Relaxed surfaces of Ag3Nb4O12 (R-3)

Miller indices refer to the conventional cell with roughly a = 5.3 Å, c = 32.0 Å. A slab's termination, or an adsorbate's site, needn't be the most stable one. Unless it was free, the lattice is the bulk crystal's, which may come from another functional.

A (0001) slab (12 Ag, 16 Nb and 48 O atoms, net moment 3.9 μB), relaxed in r2SCAN:
76
Lattice="5.3243 0 0 0 9.222 0 0 0 34.9718" pbc="T T F"
Ag 4.981 0.723 7.763
O 2.927 0.749 8.678
O 0.734 2.476 8.669
O 3.327 3.476 8.668
O 0.278 5.387 8.72
O 3.426 7.142 8.706
O 0.64 8.141 8.673
Nb 4.964 3.797 9.471
Nb 2.301 8.382 9.522
Nb 4.959 6.806 9.932
Nb 2.339 2.266 9.96
O 1.706 0.683 10.864
O 3.994 2.51 10.897
O 1.242 3.549 10.919
O 4.329 5.265 10.879
O 1.289 7.153 10.903
O 3.86 8.121 11.001
Ag 5.097 0.572 11.992
Ag 2.419 5.189 12.022
Ag 5.126 3.41 12.784
Ag 2.424 8.032 12.752
O 3.664 0.404 13.939
O 0.935 1.452 13.945
O 1.023 5.04 13.941
O 3.228 3.305 13.995
O 3.606 6.072 13.955
O 0.607 7.915 13.999
Nb 2.583 1.723 14.857
Nb 5.247 6.332 14.865
Nb 5.286 0.185 15.346
Nb 2.623 4.789 15.359
O 1.644 0.404 16.134
O 4.263 1.574 16.13
O 1.887 3.217 16.131
O 4.319 5.002 16.129
O 1.604 6.177 16.148
O 4.551 7.83 16.118
Ag 0 3.07 17.489
Ag 2.662 7.689 17.483
O 1.018 1.133 18.838
O 1.058 4.582 18.824
O 3.667 5.757 18.842
O 0.775 7.542 18.841
O 3.724 9.185 18.841
O 3.435 2.929 18.854
Nb 2.701 1.352 19.625
Nb 0.039 5.97 19.613
Nb 2.74 4.426 20.107
Nb 0.08 9.036 20.115
O 1.727 0.085 21.027
O 4.323 1.133 21.033
O 2.055 2.844 20.973
O 4.381 4.687 21.017
O 1.639 5.719 21.031
O 4.759 7.454 20.977
Ag 0.238 2.727 22.22
Ag 2.861 7.349 22.188
Ag 0.243 5.57 22.95
Ag 2.89 0.965 22.98
O 4.127 2.638 23.971
O 0.957 0.854 24.108
O 1.373 3.606 24.069
O 3.657 5.494 24.092
O 1.421 7.21 24.053
O 3.993 8.249 24.075
Nb 3.027 3.952 25.04
Nb 0.323 8.493 25.012
Nb 0.361 2.377 25.45
Nb 3.022 6.962 25.501
O 5.06 0.788 26.294
O 2.022 2.618 26.299
O 4.56 3.617 26.266
O 2.384 5.372 26.251
O 4.659 7.283 26.304
O 1.929 8.283 26.303
Ag 3.005 0.814 27.209

A (10-17) slab (12 Ag, 16 Nb and 48 O atoms, net moment 3.8 μB), relaxed in r2SCAN with the first 32 atoms held:
76
Lattice="5.3243 0 0 -2.6622 14.7541 0 0 0 26.9368" pbc="T T F"
O 1.663 4.438 11.24
O 3.248 8.956 11.266
Nb 2.662 2.574 11.394
Ag 2.662 6.521 11.68
Nb 2.662 10.732 11.685
O 1.716 12.591 11.697
Ag 0 0 11.891
O 0.946 2.164 12.085
Nb 0 4.022 12.097
Ag 0 8.233 12.102
Nb 0 12.18 12.387
O -0.586 5.798 12.516
O 1 10.316 12.542
O 3.67 3.057 12.924
O -0.708 13.864 12.892
O -1.585 11.056 13.236
O 1.585 7.06 13.7
O 4.316 0.305 14.013
O 0.708 4.252 14.045
O -1 7.8 14.395
O 0.586 12.319 14.421
Nb 0 5.936 14.549
Ag 0 9.883 14.835
Nb 0 14.094 14.84
O 1.716 1.199 14.852
Ag 2.662 3.362 15.046
O 3.608 5.526 15.24
Nb 2.662 7.385 15.252
Ag 2.662 11.596 15.257
Nb 0 0.789 15.543
O 2.076 9.16 15.671
O -1.663 13.679 15.697
O 1.784 0.329 7.457
O 1.629 8.375 7.768
O -1.533 12.35 7.896
O 4.611 1.152 8.149
O 0.595 5.597 8.122
Nb -2.247 13.958 8.355
Ag 0.103 3.307 8.489
O -0.859 9.285 8.5
Nb 0.203 7.294 8.642
Ag 0.195 11.483 8.758
O 1.203 13.553 8.774
Nb 2.963 0.708 8.878
Ag 2.713 4.882 8.982
O 3.699 6.988 9.238
Nb 2.791 8.843 9.183
O 2.216 2.441 9.347
O 1.942 10.504 9.694
O -1.374 14.389 9.884
O 1.16 7.593 10.176
O 4.245 3.758 10.55
O 3.504 0.917 10.901
O -1.025 11.702 10.88
O 4.482 2.445 16.036
O 1.025 6.414 16.056
O 1.079 14.359 16.386
O -1.16 10.523 16.76
O 1.374 3.727 17.052
O 3.382 7.612 17.243
O 0.447 0.921 17.59
O 1.626 11.129 17.699
Nb 2.533 9.274 17.753
Ag 2.612 13.235 17.954
Nb -0.301 2.655 18.058
O 4.121 4.564 18.163
Ag -0.195 6.634 18.179
Nb -0.203 10.823 18.295
Ag 2.559 0.055 18.447
O 0.859 8.832 18.437
Nb 2.247 4.159 18.582
O 3.375 2.21 18.788
O -0.595 12.52 18.815
O 1.533 5.767 19.04
O -1.629 9.742 19.168
O 0.878 3.034 19.48

A (1 0 -1 10) slab (15 Ag, 20 Nb and 60 O atoms, net moment 4.7 μB), relaxed in r2SCAN with the first 38 atoms held:
95
Lattice="5.3243 0 0 0 18.3892 0 0 0 28.4235" pbc="T T F"
Ag 0 14.094 11.741
O 3.37 6.652 11.807
O 1 16.222 11.818
Nb 2.662 8.397 12.015
O 3.739 17.07 12.375
O 1.654 2.758 12.453
Nb 0 9.945 12.459
O 4.738 11.766 12.567
O 0.946 8.112 12.766
Ag 0 5.947 12.946
O 4.378 3.782 13.126
O 0.586 0.128 13.325
Nb 0 1.949 13.433
O 3.67 9.136 13.439
O 1.585 13.213 13.517
Nb 2.662 3.497 13.877
O 1.955 5.242 14.085
O 4.325 14.061 14.075
Ag 0 16.189 14.151
O 3.662 1.687 14.349
O 0.708 10.506 14.339
Ag 2.662 17.948 14.273
Nb 0 12.251 14.547
O 1.077 2.535 14.906
O 4.316 6.612 14.984
Nb 2.662 13.799 14.99
O 2.076 15.62 15.098
O 3.608 11.966 15.298
Ag 2.662 9.801 15.478
O 1.716 7.636 15.657
O 3.248 3.982 15.857
Nb 2.662 5.803 15.965
O 1.008 12.99 15.971
O 4.248 17.067 16.049
Nb 0 7.351 16.408
O 4.617 9.096 16.616
O 1.663 17.915 16.606
Ag 2.662 1.654 16.682
O 1.513 13.323 7.5
O 4.304 14.096 7.839
O 0.454 10.67 8.271
Ag 5.267 16.101 8.332
O 1.669 5.503 8.525
Nb 0.086 12.421 8.573
Nb 2.68 14.027 8.797
Ag 5.298 8.539 8.986
O 2.099 15.845 8.95
O 4.507 6.416 9.063
Ag 2.637 10.144 9.197
O 1.025 2.879 9.414
O 3.64 12.249 9.36
Nb 0.31 4.54 9.598
Nb 2.848 6.128 9.864
O 4.289 17.37 9.923
O 2.162 7.929 9.989
O 1.123 13.054 9.987
O 3.763 4.214 10.058
Ag 2.785 2.19 10.408
O 1.716 18.316 10.555
O 3.287 14.644 10.759
Nb 2.682 16.454 10.916
O 1.179 5.238 11.038
O 4.247 9.38 10.991
Nb 0.022 18.049 11.343
O 4.577 1.401 11.524
O 1.657 10.194 11.545
Ag 2.712 12.29 11.704
Ag 5.229 3.419 16.715
O 1.003 5.547 16.859
O 3.426 14.352 16.888
Nb 2.667 16.124 17.103
O 3.734 6.375 17.426
O 1.494 10.5 17.377
O 4.651 1.107 17.58
Nb 5.301 17.66 17.579
O 0.941 15.802 17.846
Ag 5.199 13.615 17.992
O 1.499 2.723 18.311
O 0.503 7.816 18.43
O 4.227 11.533 18.355
O 3.734 16.74 18.483
Nb 5.141 9.63 18.558
O 4.306 3.563 18.808
Nb 2.352 11.23 18.81
O 1.616 12.876 18.955
Ag 0.012 5.604 19.229
O 3.481 9.317 19.351
O 0.511 18.37 19.417
Nb 5.255 1.75 19.547
Ag 2.721 7.234 19.458
Nb 2.544 3.361 19.736
O 0.998 10.257 19.888
O 2.237 5.148 20.047
O 3.657 1.863 20.499
O 1.091 2.569 20.796

A (0001) slab (6 Ag, 8 Nb and 24 O atoms, net moment 1.8 μB), relaxed in r2SCAN:
38
Lattice="5.3243 0 0 -2.6622 4.611 0 0 0 34.1078" pbc="T T F"
Ag 0 0 7.804
O 3.22 0.033 8.526
O 1.081 1.805 8.526
O 3.685 2.772 8.526
Nb 0 3.074 9.456
Nb 2.662 1.537 9.861
O -0.951 1.689 10.697
O 1.675 2.943 10.697
O -0.724 4.59 10.697
Ag 0 0 12.007
O 3.379 0.034 13.348
O 1.002 1.668 13.348
O 3.605 2.909 13.348
Nb 0 3.074 14.129
Nb 2.662 1.537 14.608
O -1 1.821 15.516
O 1.585 2.834 15.516
O -0.585 4.567 15.516
Ag 0 0 16.622
Ag 0 3.074 17.486
O 3.739 0.24 18.592
O 1 1.253 18.592
O 3.247 3.118 18.592
Nb 2.662 1.537 19.5
Nb 0 0 19.979
O 1.719 0.165 20.76
O 4.322 1.406 20.76
O 1.945 3.04 20.76
Ag 0 3.074 22.101
O 3.65 0.131 23.41
O 0.951 1.385 23.41
O 3.386 3.095 23.41
Nb 2.662 1.537 24.247
Nb 0 0 24.651
O 1.639 0.302 25.582
O 4.243 1.269 25.582
O 2.104 3.041 25.582
Ag 0 3.074 26.303

A (01-15) slab (9 Ag, 12 Nb and 36 O atoms, net moment 2.6 μB), relaxed in r2SCAN with the first 19 atoms held:
57
Lattice="5.3243 0 0 2.6622 12.688 0 0 0 25.1311" pbc="T T F"
O 6.271 9.924 11.069
O 7.401 12.662 11.059
Nb 2.662 10.654 11.406
Ag 2.662 0.88 11.692
O 4.617 6.015 11.783
O 3.662 3.206 11.887
O 3.67 9.182 12.044
Nb 5.324 4.101 12.212
O 4.248 11.614 12.437
Ag 2.662 7.102 12.566
O 1.077 2.591 12.695
Nb 5.324 10.104 12.919
O 1.654 5.023 13.087
O 6.987 10.999 13.244
O 6.032 8.189 13.348
Ag 5.324 0.637 13.439
Nb 2.662 3.551 13.725
O 3.248 1.542 14.072
O 4.378 4.28 14.062
O 2.169 2.319 6.768
Ag 1.518 4.184 7.414
O 3.49 12.577 7.546
Nb 2.335 0.991 7.986
O 6.907 8.87 8.114
O 6.322 6.064 8.248
O 6.109 11.955 8.355
O 4.068 1.687 8.8
Ag 5.163 9.929 8.835
Nb 2.321 7.406 8.863
Nb 5.047 0.098 9.129
O 3.518 5.565 9.086
O 4.205 7.934 9.251
O 1.399 1.3 9.585
O 3.368 10.924 9.664
Ag 2.708 3.518 9.823
Nb 5.082 6.161 9.92
O 5.869 4.365 10.372
O 6.769 7.305 10.465
O 3.88 6.9 14.666
O 4.78 9.84 14.759
Nb 5.567 8.044 15.211
Ag 2.616 10.686 15.308
O 1.263 0.217 15.546
O 1.956 3.281 15.467
O 6.443 6.271 15.88
Nb 2.94 1.419 16.003
O 7.13 8.64 16.045
Ag 5.486 4.275 16.296
Nb 3.003 6.798 16.268
O 6.581 12.518 16.331
O 4.539 2.25 16.776
O 4.327 8.14 16.883
O 3.742 5.334 17.017
Nb 0.327 0.526 17.145
O 1.835 1.628 17.585
Ag 3.806 10.02 17.717
O 3.155 11.886 18.363

A (11-26) slab (15 Ag, 20 Nb and 60 O atoms, net moment 2.7 μB), relaxed in r2SCAN with the first 34 atoms held:
95
Lattice="9.222 0 0 3.074 11.4138 0 0 0 26.0697" pbc="T T F"
Nb 6.148 10.808 10.937
O 4.566 0.896 11.066
Nb 1.537 5.387 11.087
O 3.038 6.834 11.051
O 3.119 4.309 11.181
O 7.721 9.784 11.197
Nb 9.222 11.232 11.16
Nb 4.611 5.81 11.311
O 10.585 9.673 11.408
O 5.865 4.116 11.547
O 4.749 9.644 11.463
O 9.461 4.08 11.615
Ag 9.222 1.599 12.1
Ag 7.685 7.688 12.301
Ag 3.074 2.364 12.503
O 5.909 11.297 12.987
O 10.621 5.733 13.139
O 9.505 11.261 13.055
O 4.785 5.704 13.194
Nb 10.759 9.566 13.292
Nb 6.148 4.145 13.442
O 7.649 5.592 13.405
O 3.029 11.068 13.421
O 7.73 3.067 13.536
Nb 4.611 9.99 13.515
O 3.11 8.542 13.552
Nb 9.222 4.568 13.665
O 5.974 8.431 13.763
O 9.36 8.402 13.818
O 1.254 2.874 13.902
O 4.85 2.838 13.97
Ag 4.611 0.357 14.454
Ag 3.074 6.446 14.656
Ag 7.685 1.122 14.857
O 6.886 1.75 7.353
Ag 7.131 3.807 7.587
O 2.553 2.221 7.861
O 4.918 7.902 7.976
Ag 7.735 10.18 8.009
O 7.618 5.772 8.076
O 10.432 7.962 8.219
O 3.171 11.296 8.192
Ag 3.269 4.189 8.344
Nb 7.745 0.841 8.666
Nb 6.072 6.906 8.818
Nb 1.532 1.146 8.866
Nb 9.214 6.918 8.93
O 7.645 8.104 8.881
O 5.844 10.929 9.048
O 9.158 2.224 9.089
O 9.533 10.906 9.141
O 10.395 5.279 9.194
O 4.928 5.323 9.262
Ag 2.981 8.792 9.585
Ag 5.053 2.73 9.749
Ag 7.718 3.736 10.256
O 7.361 1.241 10.645
O 1.903 1.168 10.736
O 9.359 6.924 10.828
O 5.944 7.078 10.78
O 10.497 10.117 15.258
O 5.954 4.557 15.41
O 4.948 10.069 15.357
O 9.513 4.551 15.513
O 3.042 4.478 15.712
Nb 6.159 8.482 15.668
Nb 1.575 3.026 15.794
Nb 9.254 8.8 15.819
O 7.698 9.972 15.827
O 3.139 1.982 15.862
Nb 4.629 3.41 16.021
O 7.747 7.496 15.975
O 9.334 1.691 16.124
O 10.515 7.188 16.102
O 5.774 1.68 16.223
O 4.868 7.165 16.239
O 7.535 0.441 17.523
O 5.78 8.951 17.717
O 9.861 8.991 17.773
O 1.323 2.955 17.857
O 4.986 3.362 17.9
O 3.177 6.109 18.017
Nb 10.818 7.09 17.963
Nb 9.186 1.713 18.052
Nb 6.054 1.76 18.127
Nb 4.633 7.463 18.184
Ag 11.395 10.227 18.268
Ag 6.931 10.569 18.348
O 0.536 0.115 18.847
O 2.989 8.459 18.792
O 7.687 2.589 18.856
O 9.624 6.194 18.925
O 5.085 0.639 19.123
Ag 7.591 6.232 19.083
O 5.603 6.622 19.406

A (11-29) slab (15 Ag, 20 Nb and 60 O atoms, net moment 2.7 μB), relaxed in r2SCAN with the first 38 atoms held:
95
Lattice="9.222 0 0 -1.537 12.8729 0 0 0 25.214" pbc="T T F"
O 6.193 7.764 10.617
Nb 4.611 8.84 10.722
O -0.138 10.457 10.715
O 3.248 10.418 10.764
O -0.283 7.507 10.942
Ag 3.074 4.932 11.024
O 3.313 7.459 11.002
Nb 7.685 9.216 11.019
O 6.112 10.27 10.951
O 3.11 0.271 11.634
Nb 1.537 1.325 11.566
O 0.283 3.034 11.643
O 5.909 3.082 11.583
Ag 6.148 5.609 11.56
O 5.974 0.123 11.821
O 0.138 0.084 11.87
Nb 4.611 1.701 11.863
O 3.029 2.777 11.968
Ag 1.537 10.881 12.336
O 1.582 6.112 12.705
Nb 0 7.189 12.81
O 4.473 8.805 12.803
O 7.859 8.767 12.851
O 4.328 5.855 13.029
O 1.501 8.618 13.039
Ag 7.685 3.28 13.112
O 7.924 5.807 13.09
Nb 3.074 7.564 13.107
Ag 1.537 3.958 13.648
O 1.298 1.43 13.67
O 4.894 1.382 13.731
O 6.184 11.492 13.722
Nb 4.611 12.546 13.654
O -0.174 11.344 13.909
Nb 0 0.049 13.951
O 3.212 11.306 13.958
O 7.64 1.126 14.055
Ag 6.148 9.229 14.424
O 3.069 4.173 6.946
O 5.702 6.222 6.946
O 1.037 6.735 7.277
O 5.768 3.325 7.652
O 0.223 3.731 7.741
Nb 4.713 4.971 7.743
Nb 1.569 5.01 7.801
O 1.706 9.759 7.863
O -0.973 11.744 7.933
Ag 6.917 7.596 7.955
Ag 2.48 7.921 8.077
Ag 3.021 1.307 8.326
O 3.238 6.158 8.497
O 4.575 11.945 8.626
Nb 0.021 10.577 8.714
O 4.068 9.025 8.776
O 8.013 9.109 8.905
Nb 3.159 10.935 8.976
O 1.581 11.966 8.962
O 7.741 1.854 9.46
Nb 6.155 2.933 9.477
O 5.016 4.69 9.612
O 1.28 1.704 9.724
O 1.39 4.682 9.688
O 4.781 1.681 9.799
Nb -0.052 3.298 9.76
O 7.629 4.331 9.907
Ag 6.184 12.489 10.14
O 6.209 4.575 14.892
Nb 4.638 5.615 14.939
O -0.164 7.209 14.882
O 3.303 7.21 14.928
Ag 3.19 1.865 14.969
O 6.109 7.101 15.097
O -0.25 4.223 15.194
Nb 7.657 6.009 15.201
O 3.357 4.167 15.351
O 1.444 9.795 15.64
Nb -0.165 10.83 15.693
O 4.221 12.686 15.746
O -1.242 12.599 15.81
O 7.679 9.709 15.953
Nb 2.929 11.222 16.009
Ag 1.558 7.635 16.44
Ag 7.054 1.268 16.6
O 1.274 11.969 16.823
O 4.343 5.828 16.92
Nb -0.037 4.115 17.021
O 7.985 5.686 17.039
O 3.854 10.151 16.977
O 1.581 3.024 17.094
Ag 2.072 1.005 17.227
Nb 3.065 4.512 17.316
O 1.422 5.475 17.624
O 7.97 2.898 17.739
Ag 5.942 3.281 18.211
O 3.928 3.596 18.61
